Relaxed structures from a DFT study of Si(nPr)(OMe)3 adsorbed on amorphous SiO2 with 4.1 Si-CH3 per nm²

They can include metastable forms and reference structures, such as a clean host or a free molecule. Learned potentials proposed many of the starting structures, and made any amorphous part.

A slab (C12H40O57Si30), relaxed in r2SCAN+rVV10 with the first 34 atoms held:
139
Lattice="12.0481 0 0 -0.1842 12.0409 0 0 0 35" pbc="T T F"
H 6.495 8.504 5
H 1.397 2.37 5.221
H 5.891 4.253 5.189
H 11.44 11.547 5.236
O 0.269 11.591 5.618
O 0.771 2.226 5.933
O 8.161 3.645 6.092
H 10.633 4.226 6.212
Si 6.606 3.958 6.436
Si 6.571 8.685 6.449
Si 0.771 0.764 6.654
O 7.192 10.182 6.744
H 2.94 4.14 6.884
Si 9.444 3.98 7.027
O 5.941 2.668 7.147
O 7.549 7.546 7.092
O 5.076 8.57 7.086
O 2.237 0.405 7.21
O 6.488 5.182 7.481
O 9.145 0.083 7.704
O 11.695 0.874 7.784
O 9.067 5.368 7.81
O 3.884 10.753 7.875
O 9.703 2.679 7.951
Si 7.654 6.183 7.968
Si 7.948 10.878 8
Si 3.326 0.06 8.346
Si 10.2 1.178 8.301
Si 4.285 9.267 8.312
O 8.806 9.659 8.647
O 2.967 8.441 8.835
O 6.863 11.426 9.101
O 5.329 9.28 9.562
O 2.308 11.819 9.685
Si 2.995 4.306 8.334
O 2.985 5.899 8.484
O 4.469 1.165 8.659
Si 5.356 2.519 8.668
O 4.363 3.744 8.986
O 1.773 3.629 9.164
O 7.326 6.457 9.525
Si 2.846 7.033 9.597
O 6.504 2.624 9.827
O 10.329 1.082 9.9
Si 9.221 9.481 10.204
O 1.417 6.83 10.339
O 10.703 10.039 10.434
O 11.699 3.269 10.572
O 4.144 7.029 10.585
Si 1.267 3.344 10.678
O 9.039 7.971 10.717
Si 7.107 11.455 10.711
O 9.012 3.14 10.825
Si 10.434 2.329 10.932
Si 4.98 8.398 10.915
Si 7.567 2.404 11.037
Si 7.7 7.085 10.964
Si 2.021 0.326 11.126
O 7.928 0.839 11.059
O 8.204 10.354 11.094
O 1.972 1.962 11.208
O 0.331 11.869 11.337
O 6.421 7.96 11.514
O 1.633 4.604 11.67
Si 11.468 10.609 11.734
Si 1.154 6.167 11.804
O 3.967 9.255 11.842
O 5.89 11.231 11.752
O 8.052 5.98 12.066
O 0.375 9.375 12.158
O 2.784 11.67 12.25
O 10.742 1.763 12.4
O 11.701 6.23 12.426
O 7.059 2.704 12.555
O 1.943 7.2 12.806
Si 3.38 10.31 12.926
O 10.434 11.179 12.863
H 3.696 3.516 13.043
H 10.409 4.333 13.128
H 8.953 3.429 13.292
Si 1.162 8.56 13.315
Si 6.004 11.187 13.413
Si 10.338 0.64 13.498
Si 8.56 5.824 13.618
H 3.821 1.854 13.655
C 9.504 4.242 13.729
H 7.089 9.053 13.719
H 8.313 10.312 13.71
O 8.773 0.932 13.834
Si 7.375 1.793 13.914
H 2.318 2.789 13.892
C 3.409 2.846 13.854
O 2.272 9.583 13.868
O 4.565 10.663 13.937
O 6.225 0.661 13.964
Si 11.301 6.677 13.987
O 9.704 6.961 13.99
C 7.31 10.068 14.05
O 0.027 8.083 14.356
H 6.306 5.336 14.459
H 6.688 7.052 14.596
H 9.795 3.979 14.743
C 7.095 6.046 14.719
H 0.386 0.714 14.758
H 11.977 4.431 14.884
C 11.375 0.831 15.002
O 3.935 3.372 15.068
H 7.29 10.083 15.142
C 11.956 5.465 15.22
H 11.247 1.819 15.447
H 3.556 0.296 15.471
C 7.227 2.721 15.489
H 6.24 3.183 15.543
H 0.936 5.744 15.457
H 7.98 3.48 15.67
H 11.122 0.08 15.753
H 7.34 5.912 15.774
H 11.388 5.512 16.153
H 4.174 5.837 16.209
H 7.292 1.98 16.291
C 3.309 0.237 16.535
O 1.757 3.15 16.48
H 3.163 10.105 16.532
H 2.217 0.286 16.599
Si 3.397 3.065 16.574
H 4.693 10.857 16.982
C 3.608 10.939 17.077
H 5.018 1.372 17.23
C 3.855 5.616 17.231
C 3.924 1.434 17.272
H 11.982 3.29 17.389
H 2.812 5.927 17.351
O 4.011 4.234 17.532
C 0.944 2.951 17.623
H 0.899 1.891 17.897
H 4.471 6.186 17.927
H 3.357 10.834 18.136
H 3.666 1.396 18.337
H 1.31 3.521 18.483

A slab (C12H40O57Si30), relaxed in r2SCAN+rVV10 with the first 34 atoms held:
139
Lattice="12.0481 0 0 -0.1842 12.0409 0 0 0 35" pbc="T T F"
H 6.495 8.504 5
H 1.397 2.37 5.221
H 5.891 4.253 5.189
H 11.44 11.547 5.236
O 0.269 11.591 5.618
O 0.771 2.226 5.933
O 8.161 3.645 6.092
H 10.633 4.226 6.212
Si 6.606 3.958 6.436
Si 6.571 8.685 6.449
Si 0.771 0.764 6.654
O 7.192 10.182 6.744
H 2.94 4.14 6.884
Si 9.444 3.98 7.027
O 5.941 2.668 7.147
O 7.549 7.546 7.092
O 5.076 8.57 7.086
O 2.237 0.405 7.21
O 6.488 5.182 7.481
O 9.145 0.083 7.704
O 11.695 0.874 7.784
O 9.067 5.368 7.81
O 3.884 10.753 7.875
O 9.703 2.679 7.951
Si 7.654 6.183 7.968
Si 7.948 10.878 8
Si 3.326 0.06 8.346
Si 10.2 1.178 8.301
Si 4.285 9.267 8.312
O 8.806 9.659 8.647
O 2.967 8.441 8.835
O 6.863 11.426 9.101
O 5.329 9.28 9.562
O 2.308 11.819 9.685
Si 2.996 4.309 8.334
O 2.994 5.903 8.48
O 4.47 1.164 8.659
Si 5.356 2.519 8.666
O 4.362 3.743 8.986
O 1.772 3.642 9.167
O 7.334 6.456 9.528
Si 2.852 7.032 9.597
O 6.512 2.628 9.815
O 10.341 1.09 9.901
Si 9.225 9.489 10.204
O 1.428 6.813 10.349
O 10.703 10.055 10.439
O 11.71 3.282 10.591
O 4.15 7.031 10.585
Si 1.281 3.346 10.684
O 9.05 7.977 10.713
Si 7.105 11.459 10.712
O 9.02 3.142 10.822
Si 10.444 2.335 10.936
Si 4.99 8.397 10.917
Si 7.572 2.412 11.026
Si 7.714 7.088 10.963
Si 2.027 0.322 11.127
O 7.925 0.844 11.059
O 8.202 10.357 11.094
O 1.971 1.955 11.194
O 0.348 11.847 11.372
O 6.432 7.958 11.513
O 1.675 4.592 11.686
Si 1.193 6.154 11.822
Si 11.457 10.605 11.756
O 5.888 11.234 11.751
O 3.987 9.249 11.859
O 8.081 5.992 12.069
O 0.319 9.342 12.199
O 2.814 11.673 12.228
O 10.747 1.765 12.405
O 7.053 2.73 12.537
O 11.757 6.191 12.483
O 1.98 7.213 12.799
Si 3.392 10.322 12.922
O 10.415 11.19 12.87
H 10.437 4.318 13.147
H 8.946 3.464 13.251
Si 1.173 8.553 13.325
Si 5.997 11.208 13.413
Si 10.319 0.652 13.504
Si 8.605 5.847 13.617
H 3.695 2.108 13.729
C 9.515 4.244 13.724
H 7.075 9.078 13.732
H 8.306 10.329 13.714
O 8.756 0.966 13.829
O 2.265 9.608 13.849
O 6.21 0.689 13.941
Si 7.356 1.82 13.897
H 1.983 2.507 13.871
O 4.562 10.682 13.949
Si 11.341 6.649 14.037
O 9.753 6.977 13.986
C 7.303 10.094 14.058
C 2.845 2.11 14.415
O 0.099 8.035 14.412
H 6.346 5.421 14.463
H 4.395 4.376 14.616
H 6.781 7.115 14.64
H 4.043 7.548 14.639
H 2.638 1.07 14.677
H 9.771 3.943 14.737
H 2.731 4.877 14.75
C 7.16 6.095 14.731
H 0.328 0.644 14.832
H 0.048 4.431 14.882
C 11.318 0.818 15.036
H 7.285 10.113 15.151
C 3.541 4.387 15.304
C 11.89 5.415 15.305
H 11.217 1.815 15.47
C 7.18 2.751 15.471
H 6.177 3.172 15.557
H 7.897 3.546 15.642
C 3.141 2.945 15.65
C 3.941 7.815 15.696
H 10.998 0.088 15.782
H 0.75 5.771 15.795
H 7.402 5.935 15.783
H 2.875 7.885 15.936
H 4.396 8.793 15.854
H 11.139 5.289 16.088
H 3.945 2.475 16.226
H 7.283 2.018 16.277
H 2.268 2.961 16.311
O 4.6 6.864 16.521
Si 3.955 5.387 16.802
O 2.535 5.552 17.606
O 5.069 4.596 17.691
H 6.354 6.178 18.115
H 7.047 4.542 18.214
C 6.158 5.146 18.411
H 2.914 7.216 18.804
C 2.459 6.222 18.855
H 1.408 6.331 19.122
H 5.949 5.115 19.483
H 2.961 5.644 19.638

A slab (C12H40O57Si30), relaxed in r2SCAN+rVV10 with the first 34 atoms held:
139
Lattice="12.0481 0 0 -0.1842 12.0409 0 0 0 35" pbc="T T F"
H 6.495 8.504 5
H 1.397 2.37 5.221
H 5.891 4.253 5.189
H 11.44 11.547 5.236
O 0.269 11.591 5.618
O 0.771 2.226 5.933
O 8.161 3.645 6.092
H 10.633 4.226 6.212
Si 6.606 3.958 6.436
Si 6.571 8.685 6.449
Si 0.771 0.764 6.654
O 7.192 10.182 6.744
H 2.94 4.14 6.884
Si 9.444 3.98 7.027
O 5.941 2.668 7.147
O 7.549 7.546 7.092
O 5.076 8.57 7.086
O 2.237 0.405 7.21
O 6.488 5.182 7.481
O 9.145 0.083 7.704
O 11.695 0.874 7.784
O 9.067 5.368 7.81
O 3.884 10.753 7.875
O 9.703 2.679 7.951
Si 7.654 6.183 7.968
Si 7.948 10.878 8
Si 3.326 0.06 8.346
Si 10.2 1.178 8.301
Si 4.285 9.267 8.312
O 8.806 9.659 8.647
O 2.967 8.441 8.835
O 6.863 11.426 9.101
O 5.329 9.28 9.562
O 2.308 11.819 9.685
Si 2.996 4.307 8.335
O 2.987 5.9 8.488
O 4.469 1.166 8.66
Si 5.357 2.519 8.668
O 4.366 3.746 8.986
O 1.778 3.623 9.164
O 7.321 6.46 9.523
Si 2.846 7.033 9.601
O 6.508 2.628 9.824
O 10.34 1.084 9.899
Si 9.224 9.481 10.203
O 1.426 6.813 10.355
O 10.709 10.031 10.432
O 11.709 3.277 10.581
O 4.145 7.035 10.589
Si 1.279 3.343 10.682
O 9.039 7.97 10.713
Si 7.11 11.457 10.712
O 9.022 3.138 10.816
Si 10.446 2.33 10.931
Si 4.981 8.404 10.919
Si 7.576 2.407 11.028
Si 7.697 7.089 10.96
Si 2.025 0.322 11.128
O 7.932 0.842 11.051
O 8.209 10.357 11.093
O 1.969 1.956 11.215
O 0.344 11.844 11.351
O 6.423 7.967 11.515
O 1.67 4.591 11.675
Si 11.471 10.59 11.74
Si 1.201 6.155 11.832
O 5.895 11.238 11.756
O 3.979 9.265 11.853
O 8.041 5.981 12.059
O 0.35 9.344 12.184
O 2.8 11.681 12.248
O 10.756 1.756 12.397
O 7.072 2.714 12.548
O 11.763 6.189 12.489
H 4.312 4.578 12.825
O 1.989 7.22 12.795
Si 3.388 10.325 12.932
O 10.433 11.168 12.86
H 10.436 4.344 13.082
H 8.945 3.486 13.2
Si 1.184 8.551 13.323
H 3.342 3.2 13.383
Si 6.002 11.206 13.418
Si 10.341 0.63 13.486
Si 8.596 5.851 13.598
C 3.978 4.027 13.707
C 9.526 4.256 13.675
H 7.056 9.065 13.745
H 8.304 10.301 13.705
O 8.776 0.923 13.809
Si 7.392 1.798 13.902
O 9.726 7.013 13.926
O 2.271 9.603 13.865
O 4.564 10.687 13.949
O 6.226 0.685 13.956
Si 11.31 6.673 14.021
C 7.3 10.081 14.059
H 4.849 3.621 14.222
O 0.09 8.044 14.398
O 3.24 4.907 14.547
H 6.369 5.383 14.549
H 6.778 7.093 14.637
H 9.802 3.934 14.674
H 0.365 0.66 14.785
C 7.179 6.083 14.751
H 0.032 4.491 14.926
C 11.354 0.808 15.009
H 4.308 7.894 15.184
H 7.293 10.11 15.152
C 11.766 5.452 15.334
H 11.235 1.799 15.451
C 7.303 2.698 15.5
H 1.763 2.739 15.586
H 6.325 3.154 15.652
H 8.058 3.461 15.655
H 11.067 0.063 15.754
H 7.472 5.961 15.796
H 0.545 5.844 15.921
H 10.942 5.273 16.027
Si 3.365 5.111 16.154
H 2.156 7.244 16.228
H 7.431 1.931 16.27
C 4.237 7.826 16.276
H 3.115 9.663 16.5
C 2.053 2.85 16.636
O 4.867 4.579 16.56
H 5.193 7.413 16.614
H 4.857 9.887 16.591
C 3.096 6.872 16.651
H 2.957 2.254 16.81
C 4.042 9.216 16.865
O 2.258 4.215 16.968
H 1.251 2.46 17.263
H 2.947 6.883 17.739
H 6.268 4.037 17.943
C 5.308 4.555 17.907
H 3.989 9.167 17.956
H 5.445 5.57 18.295
H 4.597 4.026 18.55
